Crystal record: Ag3CuI4 (P-43m)

This crystal was built from Na3CuBr4 (P-43m; itself a randomly generated crystal) by replacing Br by I, then replacing Na by Ag.

Our DFT code relaxed the cell in PBE, with our DFT code's soft PAW datasets, plane waves to 420 eV, Gaussian smearing of 0.02 eV. That geometry also served for the hybrid B3LYP (VASP). A copy was also relaxed with the machine-learned potential PET-MAD-S 1.6 and r2SCAN (our DFT code).

Computing times, on virtual CPUs of a shared Intel Xeon (Granite Rapids) server
Method | k-points | One run
PBE (our DFT code) | 4×4×4 | 49 s on 1 CPU
r2SCAN (our DFT code) | 4×4×4 | 85 s on 1 CPU
B3LYP (VASP) | 2×2×2 | not given
PET-MAD-S 1.6 | n/a | under 1 s on 1 CPU
One run is the wall time to compute the 8-atom cell from scratch, at fixed geometry with those k-points, plus any analysis of its bands, orbitals and charges, which differs between methods.

Spin-orbit coupling is left out of the properties listed below, though the crystal holds I. The formation energy's elemental references include the I2 molecule.

The crystal is cubic (P-43m). Its primitive cell in POSCAR format:
Ag3CuI4
1.0
6.4878 0 0
0 6.4878 0
0 0 6.4878
Ag Cu I
3 1 4
Direct
0.5 0 0
0 0.5 0
0 0 0.5
0.5 0.5 0.5
0.2644 0.7356 0.2644
0.7356 0.2644 0.2644
0.7356 0.7356 0.7356
0.2644 0.2644 0.7356

Cu has 4 I at 2.65 Å; Ag has 4 I at 2.87 Å.

At 0 K, PBE finds no imaginary vibration at the zone centre.

Band gap (eV): PBE gives 1.09, B3LYP gives 2.73, r2SCAN gives 1.55
Formation energy (eV/atom): PBE gives −0.333, PET-MAD-S 1.6 gives −0.387, r2SCAN gives −0.393
Volume per atom (Å³): PBE gives 34.14, PET-MAD-S 1.6 gives 33.15, r2SCAN gives 33.32
Bulk modulus (GPa): PBE gives 29, PET-MAD-S 1.6 gives 31
Harmonic-mean electron mass (m_e): PBE gives 0.164
Harmonic-mean hole mass (m_e): PBE gives 0.47
Shear modulus (GPa): PBE gives 8, PET-MAD-S 1.6 gives 6

In PBE the gap is direct; the valence edge is mainly I p and Cu d.